Relaxed structures from a DFT study of the coincidence interface of W(110) with Al-terminated α-Al2O3(0001)

They can include metastable forms and reference structures, such as a clean host or a free molecule. Learned potentials proposed many of the starting structures, and made any amorphous part.

A slab (Al32O48W69), relaxed in r2SCAN with the first 2 atoms held:
149
Lattice="6.4035 5.1748 0 -5.4887 7.7622 0 0 0 42.1418" pbc="T T F"
O -1.858 9.553 14.409
W -1.892 9.322 28.888
W -0.561 11.649 6.165
W -0.56 3.961 6.477
W -1.754 6.643 6.519
W 3.847 6.566 6.497
W 0.079 1.31 6.611
W 2.193 3.94 6.642
W -2.569 9.232 6.568
W 3.022 9.282 6.564
W -4.433 6.677 6.812
W 0.004 9.074 6.766
W 0.51 6.065 7.516
W -1.44 10.951 8.329
W -1.498 2.534 8.4
W -2.293 5.148 8.524
Al 2.041 8.523 8.885
Al -1.001 8.231 9.198
Al 0.953 12.829 9.205
Al 1.65 4.228 9.256
O 0.703 5.711 9.642
O 5.374 6.409 9.95
O 2.617 10.201 9.906
O -1.279 3.979 10.038
O 3.286 4.484 10.023
O -1.694 6.722 10.023
O 2.823 7.322 9.999
O -1.843 9.626 10.044
O 0.112 11.321 9.967
O 1.029 2.834 10.107
O 0.627 8.498 10.09
O -4 7.828 10.164
Al -0.643 5.491 10.904
Al 3.83 6.078 10.851
Al -3.443 9.356 10.907
Al 1.134 10.109 10.93
Al -0.385 2.747 11.279
Al -3.118 6.68 11.285
Al -1.311 11.137 11.315
Al 1.511 7.359 11.358
O -0.081 6.921 12.139
O 0.618 1.467 12.236
O 2.633 3.024 12.216
O 0.182 4.364 12.156
O 4.729 4.985 12.154
O -2.098 5.367 12.188
O 2.445 5.967 12.159
O 4.445 7.556 12.165
O -2.557 8.23 12.205
O 2.013 8.907 12.202
O -0.265 9.884 12.207
O 1.714 11.44 12.178
Al -0.955 8.331 13.047
Al 3.636 8.988 13.018
Al 0.857 12.861 13.036
Al 1.779 4.431 13.053
Al 2.037 1.678 13.508
Al -0.706 5.566 13.501
Al 3.871 6.217 13.482
Al 1.136 10.095 13.521
O -1.386 4.023 14.34
O 1.184 3.078 14.377
O 3.183 4.678 14.351
O 0.886 5.673 14.385
O 5.449 6.313 14.397
O -1.546 6.958 14.364
O 3.012 7.599 14.356
O -4.135 7.898 14.362
O 0.442 8.55 14.351
O 2.725 10.21 14.399
O 0.271 11.485 14.367
Al -0.357 2.762 15.383
Al 4.218 3.41 15.387
Al -3.098 6.645 15.386
Al 1.476 7.29 15.383
Al 1.772 4.512 15.649
Al 6.348 5.154 15.647
Al 3.602 9.043 15.635
Al -0.969 8.395 15.653
O 0.457 1.497 16.505
O -1.825 2.637 16.513
O 2.751 3.281 16.525
O 0.257 4.177 16.537
O 4.833 4.818 16.539
O -2.283 5.378 16.504
O 2.287 6.026 16.504
O -4.566 6.513 16.53
O 0.01 7.161 16.524
O -2.483 8.053 16.541
O 2.09 8.703 16.531
O -0.452 9.906 16.512
Al 2.117 1.721 16.69
Al -0.627 5.605 16.706
Al 3.949 6.25 16.673
Al 1.205 10.131 16.714
W -0.062 0.267 26.728
W -0.977 2.854 26.727
W 1.768 2.854 26.728
W -1.892 5.441 26.728
W 0.853 5.441 26.727
W 3.597 5.441 26.728
W -2.806 8.029 26.728
W -0.062 8.029 26.728
W 2.682 8.029 26.727
W -0.977 10.616 26.728
W 1.767 10.616 26.728
W 0.853 1.56 28.887
W -2.806 4.148 28.887
W -0.062 4.148 28.887
W 2.682 4.148 28.887
W -3.721 6.735 28.887
W -0.977 6.735 28.887
W 1.767 6.735 28.887
W 4.512 6.735 28.887
W 0.853 9.322 28.887
W -0.062 11.91 28.887
W -0.062 0.266 31.134
W -0.977 2.854 31.134
W 1.767 2.854 31.134
W -1.892 5.441 31.134
W 0.853 5.441 31.134
W 3.597 5.441 31.134
W -2.806 8.029 31.134
W -0.062 8.029 31.134
W 2.682 8.029 31.134
W -0.977 10.616 31.134
W 1.768 10.616 31.134
W 0.853 1.56 33.381
W -2.806 4.148 33.381
W -0.062 4.148 33.381
W 2.682 4.148 33.381
W -3.721 6.735 33.381
W -0.977 6.735 33.381
W 1.768 6.735 33.381
W 4.512 6.735 33.381
W -1.892 9.322 33.381
W 0.853 9.322 33.381
W -0.062 11.91 33.381
W -0.062 0.267 35.539
W -0.977 2.854 35.539
W 1.768 2.854 35.539
W -1.892 5.441 35.539
W 0.853 5.441 35.539
W 3.597 5.441 35.539
W -2.806 8.029 35.539
W -0.062 8.029 35.539
W 2.682 8.029 35.539
W -0.977 10.616 35.539
W 1.767 10.616 35.539

A slab (Al32O48W69, net moment 0.4 μB), relaxed in r2SCAN with the first 2 atoms held:
149
Lattice="6.4035 5.1748 0 -5.4887 7.7622 0 0 0 42.1418" pbc="T T F"
O -1.858 9.553 14.409
W -1.892 9.322 28.888
W -0.538 11.649 6.207
W -0.541 3.946 6.48
W -1.702 6.628 6.533
W 3.865 6.558 6.508
W 0.105 1.315 6.626
W -2.55 9.22 6.577
W 3.045 9.263 6.568
W 2.195 3.929 6.654
W -4.392 6.658 6.805
W 0.03 9.077 6.781
W 0.557 6.068 7.528
W -1.445 10.949 8.348
W -1.495 2.531 8.41
W -2.262 5.133 8.528
Al 2.045 8.532 8.893
Al -0.995 8.227 9.198
Al 0.93 12.848 9.206
Al 1.649 4.223 9.267
O 0.71 5.713 9.655
O 2.613 10.204 9.887
O 3.283 4.483 10.038
O 5.366 6.413 9.968
O -1.692 6.719 10.027
O 2.825 7.326 10.007
O 0.111 11.327 9.97
O 1.026 2.83 10.116
O -1.275 3.98 10.055
O 0.627 8.499 10.099
O -1.843 9.621 10.052
O -4.007 7.822 10.152
Al -0.641 5.493 10.915
Al 3.822 6.079 10.863
Al -3.446 9.349 10.907
Al 1.134 10.113 10.93
Al -0.387 2.747 11.29
Al 4.175 3.376 11.326
Al -3.119 6.68 11.283
Al 1.508 7.362 11.363
O -0.082 6.923 12.146
O 0.617 1.463 12.24
O 2.63 3.024 12.224
O 0.182 4.365 12.167
O 4.726 4.985 12.164
O -2.099 5.368 12.194
O 2.442 5.97 12.168
O 4.444 7.558 12.177
O -2.561 8.228 12.204
O 2.014 8.911 12.205
O -0.265 9.886 12.211
O 1.714 11.442 12.178
Al 3.635 8.99 13.025
Al 0.856 12.859 13.042
Al 1.778 4.431 13.062
Al -0.958 8.332 13.051
Al 2.034 1.679 13.512
Al -0.707 5.567 13.509
Al 3.87 6.219 13.491
Al 1.135 10.094 13.524
O -1.387 4.025 14.348
O 1.183 3.078 14.384
O 3.181 4.678 14.358
O 0.884 5.673 14.394
O 5.448 6.314 14.405
O -1.548 6.959 14.369
O 3.01 7.601 14.364
O -4.136 7.899 14.367
O 0.441 8.55 14.355
O 2.723 10.211 14.404
O 0.27 11.486 14.371
Al -0.358 2.763 15.392
Al 4.217 3.411 15.391
Al -3.1 6.646 15.391
Al 1.475 7.291 15.39
Al 3.6 9.043 15.642
Al 1.771 4.513 15.658
Al 6.346 5.156 15.653
Al -0.971 8.395 15.656
O 0.455 1.497 16.514
O -1.826 2.637 16.52
O 2.75 3.28 16.531
O 0.256 4.178 16.546
O 4.832 4.818 16.544
O -2.285 5.379 16.51
O 2.286 6.027 16.512
O -4.568 6.514 16.535
O 0.007 7.162 16.529
O -2.484 8.054 16.545
O 2.088 8.704 16.538
O -0.454 9.907 16.515
Al 2.115 1.721 16.698
Al -0.629 5.606 16.713
Al 3.948 6.25 16.682
Al 1.203 10.132 16.719
W -0.062 0.267 26.727
W -0.977 2.854 26.727
W 1.768 2.854 26.728
W -1.892 5.441 26.727
W 0.853 5.441 26.727
W 3.597 5.441 26.727
W -2.806 8.029 26.728
W -0.062 8.029 26.728
W 2.682 8.029 26.727
W -0.977 10.616 26.728
W 1.768 10.616 26.727
W 0.853 1.56 28.887
W -2.806 4.148 28.887
W -0.062 4.148 28.887
W 2.682 4.148 28.887
W -3.721 6.735 28.887
W -0.977 6.735 28.887
W 1.768 6.735 28.887
W 4.512 6.735 28.887
W 0.853 9.322 28.887
W -0.062 11.91 28.887
W -0.062 0.267 31.134
W -0.977 2.854 31.134
W 1.768 2.854 31.134
W -1.892 5.441 31.134
W 0.853 5.441 31.134
W 3.597 5.441 31.134
W -2.806 8.029 31.134
W -0.062 8.029 31.134
W 2.682 8.029 31.134
W -0.977 10.616 31.134
W 1.768 10.616 31.134
W 0.853 1.56 33.38
W -2.806 4.148 33.38
W -0.062 4.148 33.38
W 2.682 4.148 33.38
W -3.721 6.735 33.38
W -0.977 6.735 33.38
W 1.768 6.735 33.38
W 4.512 6.735 33.38
W -1.892 9.322 33.381
W 0.853 9.322 33.38
W -0.062 11.91 33.38
W -0.062 0.267 35.539
W -0.977 2.854 35.539
W 1.768 2.854 35.539
W -1.892 5.441 35.539
W 0.853 5.441 35.539
W 3.597 5.441 35.539
W -2.806 8.029 35.539
W -0.062 8.029 35.539
W 2.682 8.029 35.539
W -0.977 10.616 35.539
W 1.768 10.616 35.539

A slab (Al32O48W66), relaxed in r2SCAN with the first 2 atoms held:
146
Lattice="6.4035 5.1748 0 -5.4887 7.7622 0 0 0 41.8956" pbc="T T F"
O -1.858 9.553 11.945
W -1.892 9.322 26.424
Al 1.708 4.409 7.435
Al -1.036 8.29 7.435
Al 3.538 8.937 7.437
Al 0.794 12.818 7.435
O 1.071 2.849 7.569
O -1.203 3.985 7.586
O 3.37 4.632 7.586
O 0.821 5.841 7.554
O 5.395 6.488 7.554
O -1.673 6.73 7.569
O 2.9 7.377 7.569
O -3.948 7.866 7.586
O 0.626 8.513 7.586
O -1.923 9.722 7.554
O 2.651 10.369 7.554
O 0.156 11.258 7.569
Al -0.693 5.5 8.437
Al 3.88 6.147 8.437
Al -3.438 9.381 8.438
Al 1.136 10.028 8.437
Al -0.393 2.72 8.714
Al -3.137 6.601 8.714
Al 1.437 7.248 8.714
Al -1.307 11.129 8.714
O 0.639 1.455 9.735
O 2.635 3.063 9.722
O 0.204 4.346 9.698
O 4.778 4.992 9.697
O -2.106 5.336 9.735
O 2.468 5.983 9.735
O -0.109 6.944 9.721
O 4.465 7.591 9.721
O -2.54 8.227 9.698
O 2.034 8.873 9.697
O -0.276 9.864 9.735
O 1.72 11.472 9.722
Al 1.787 4.447 10.617
Al -0.957 8.328 10.617
Al 3.616 8.976 10.617
Al 0.872 12.857 10.617
Al 2.047 1.689 11.024
Al -0.697 5.57 11.024
Al 3.876 6.217 11.024
Al 1.132 10.098 11.024
O 1.199 3.074 11.919
O -1.379 4.034 11.906
O 3.195 4.681 11.906
O 0.886 5.672 11.944
O 5.46 6.319 11.943
O -1.546 6.954 11.919
O 3.028 7.601 11.919
O -4.123 7.916 11.906
O 0.451 8.562 11.906
O 2.715 10.2 11.943
O 0.284 11.483 11.919
Al -0.347 2.77 12.927
Al 4.227 3.417 12.927
Al -3.092 6.651 12.927
Al 1.482 7.298 12.927
Al 1.783 4.518 13.204
Al 6.357 5.165 13.203
Al -0.961 8.399 13.204
Al 3.612 9.046 13.204
O 0.464 1.505 14.055
O -1.811 2.64 14.072
O 2.763 3.288 14.072
O 0.268 4.177 14.087
O 4.843 4.824 14.087
O -2.281 5.386 14.055
O 2.293 6.033 14.055
O -4.555 6.522 14.071
O 0.019 7.169 14.072
O -2.476 8.058 14.087
O 2.098 8.705 14.087
O -0.451 9.914 14.056
Al 2.126 1.728 14.205
Al -0.619 5.609 14.205
Al 3.955 6.256 14.206
Al 1.211 10.137 14.206
W -0.056 0.265 24.265
W -0.97 2.853 24.265
W 1.774 2.853 24.265
W -1.885 5.44 24.266
W 0.86 5.441 24.265
W 3.604 5.44 24.265
W -2.801 8.028 24.266
W -0.056 8.028 24.267
W 2.689 8.028 24.266
W -0.971 10.615 24.266
W 1.774 10.615 24.266
W 0.859 1.559 26.423
W -2.799 4.146 26.423
W -0.055 4.147 26.423
W 2.689 4.147 26.423
W -3.714 6.733 26.423
W -0.97 6.734 26.423
W 1.775 6.734 26.423
W 4.519 6.734 26.423
W 0.859 9.321 26.423
W -0.055 11.908 26.423
W -0.053 0.265 28.672
W -0.968 2.853 28.671
W 1.776 2.853 28.672
W -1.883 5.44 28.671
W 0.862 5.44 28.671
W 3.606 5.44 28.671
W -2.798 8.027 28.672
W -0.054 8.028 28.671
W 2.691 8.027 28.671
W -0.969 10.615 28.671
W 1.776 10.614 28.671
W 0.863 1.559 30.911
W -2.796 4.146 30.91
W -0.052 4.146 30.911
W 2.693 4.146 30.911
W -3.711 6.733 30.911
W -0.966 6.733 30.91
W 1.778 6.734 30.91
W 4.522 6.733 30.911
W -1.881 9.321 30.911
W 0.863 9.321 30.91
W -0.052 11.908 30.911
W -0.05 0.265 33.159
W -0.965 2.852 33.159
W 1.779 2.852 33.159
W -1.88 5.44 33.159
W 0.864 5.44 33.159
W 3.609 5.44 33.159
W -2.795 8.027 33.159
W -0.05 8.027 33.159
W 2.694 8.027 33.159
W -0.965 10.614 33.159
W 1.779 10.614 33.159
W 0.865 1.559 35.316
W -2.794 4.146 35.316
W -0.05 4.146 35.316
W 2.695 4.146 35.316
W -3.709 6.733 35.316
W -0.965 6.733 35.316
W 1.78 6.733 35.316
W 4.524 6.733 35.316
W -1.879 9.321 35.316
W 0.865 9.321 35.316
W -0.05 11.908 35.316

A slab (Al32O48W66), relaxed in r2SCAN with the first 2 atoms held:
146
Lattice="6.4035 5.1748 0 -5.4887 7.7622 0 0 0 41.648" pbc="T T F"
O -1.858 9.553 11.697
W -1.892 9.322 26.176
Al 1.71 4.41 7.191
Al -1.034 8.291 7.191
Al 3.54 8.938 7.191
Al 0.795 12.82 7.189
O 1.073 2.851 7.325
O -1.201 3.986 7.341
O 3.373 4.634 7.341
O 0.823 5.843 7.31
O 5.397 6.489 7.309
O -1.671 6.731 7.324
O 2.903 7.379 7.325
O -3.946 7.867 7.341
O 0.628 8.514 7.342
O -1.921 9.724 7.309
O 2.653 10.37 7.309
O 0.158 11.26 7.324
Al -0.691 5.501 8.193
Al 3.883 6.148 8.193
Al -3.436 9.382 8.192
Al 1.138 10.029 8.193
Al -0.391 2.721 8.469
Al -3.135 6.602 8.468
Al 1.439 7.249 8.469
Al -1.306 11.13 8.469
O 0.641 1.457 9.49
O 2.637 3.065 9.476
O 0.206 4.348 9.452
O 4.78 4.995 9.453
O -2.104 5.338 9.49
O 2.47 5.985 9.49
O -0.107 6.946 9.477
O 4.467 7.593 9.477
O -2.539 8.228 9.451
O 2.036 8.876 9.453
O -0.274 9.866 9.49
O 1.722 11.473 9.477
Al 1.789 4.449 10.372
Al -0.956 8.332 10.372
Al 3.619 8.977 10.373
Al 0.875 12.857 10.372
Al 2.047 1.691 10.779
Al -0.696 5.572 10.779
Al 3.879 6.219 10.779
Al 1.134 10.099 10.779
O 1.2 3.076 11.673
O -1.376 4.036 11.661
O 3.198 4.682 11.661
O 0.888 5.674 11.699
O 5.461 6.321 11.7
O -1.544 6.956 11.675
O 3.03 7.603 11.674
O -4.122 7.916 11.66
O 0.453 8.565 11.661
O 2.718 10.202 11.699
O 0.286 11.483 11.674
Al -0.345 2.772 12.682
Al 4.228 3.418 12.681
Al -3.09 6.653 12.682
Al 1.484 7.3 12.682
Al 1.785 4.52 12.958
Al 6.359 5.166 12.959
Al -0.96 8.4 12.958
Al 3.615 9.048 12.96
O 0.467 1.507 13.81
O -1.809 2.643 13.827
O 2.765 3.289 13.826
O 0.271 4.179 13.842
O 4.845 4.825 13.843
O -2.278 5.388 13.81
O 2.295 6.034 13.809
O -4.553 6.523 13.827
O 0.021 7.171 13.827
O -2.474 8.06 13.842
O 2.1 8.707 13.841
O -0.45 9.915 13.81
Al 2.129 1.729 13.965
Al -0.616 5.611 13.96
Al 3.958 6.257 13.958
Al 1.212 10.138 13.959
W -0.063 0.267 24.023
W -0.978 2.854 24.024
W 1.766 2.854 24.023
W -1.893 5.441 24.023
W 0.852 5.441 24.024
W 3.596 5.441 24.023
W -2.807 8.028 24.022
W -0.063 8.028 24.023
W 2.681 8.028 24.024
W -0.978 10.616 24.022
W 1.767 10.616 24.023
W 0.852 1.56 26.18
W -2.808 4.148 26.181
W -0.063 4.147 26.181
W 2.681 4.147 26.18
W -3.722 6.735 26.18
W -0.978 6.735 26.18
W 1.766 6.735 26.181
W 4.511 6.735 26.181
W 0.852 9.322 26.18
W -0.063 11.91 26.18
W -0.063 0.266 28.429
W -0.978 2.854 28.43
W 1.766 2.854 28.429
W -1.893 5.441 28.429
W 0.851 5.441 28.429
W 3.596 5.441 28.429
W -2.808 8.029 28.429
W -0.063 8.029 28.429
W 2.681 8.029 28.43
W -0.978 10.616 28.429
W 1.766 10.616 28.429
W 0.851 1.56 30.668
W -2.808 4.148 30.669
W -0.064 4.148 30.669
W 2.681 4.147 30.669
W -3.723 6.735 30.668
W -0.978 6.735 30.669
W 1.766 6.735 30.669
W 4.51 6.735 30.669
W -1.893 9.322 30.668
W 0.851 9.322 30.669
W -0.064 11.91 30.669
W -0.064 0.266 32.917
W -0.979 2.854 32.917
W 1.766 2.854 32.917
W -1.893 5.441 32.917
W 0.851 5.441 32.917
W 3.595 5.441 32.917
W -2.808 8.029 32.917
W -0.064 8.029 32.917
W 2.681 8.029 32.917
W -0.979 10.616 32.917
W 1.766 10.616 32.917
W 0.851 1.56 35.075
W -2.808 4.148 35.075
W -0.064 4.148 35.075
W 2.68 4.148 35.075
W -3.723 6.735 35.075
W -0.979 6.735 35.075
W 1.766 6.735 35.075
W 4.51 6.735 35.075
W -1.893 9.322 35.075
W 0.851 9.322 35.075
W -0.064 11.91 35.075
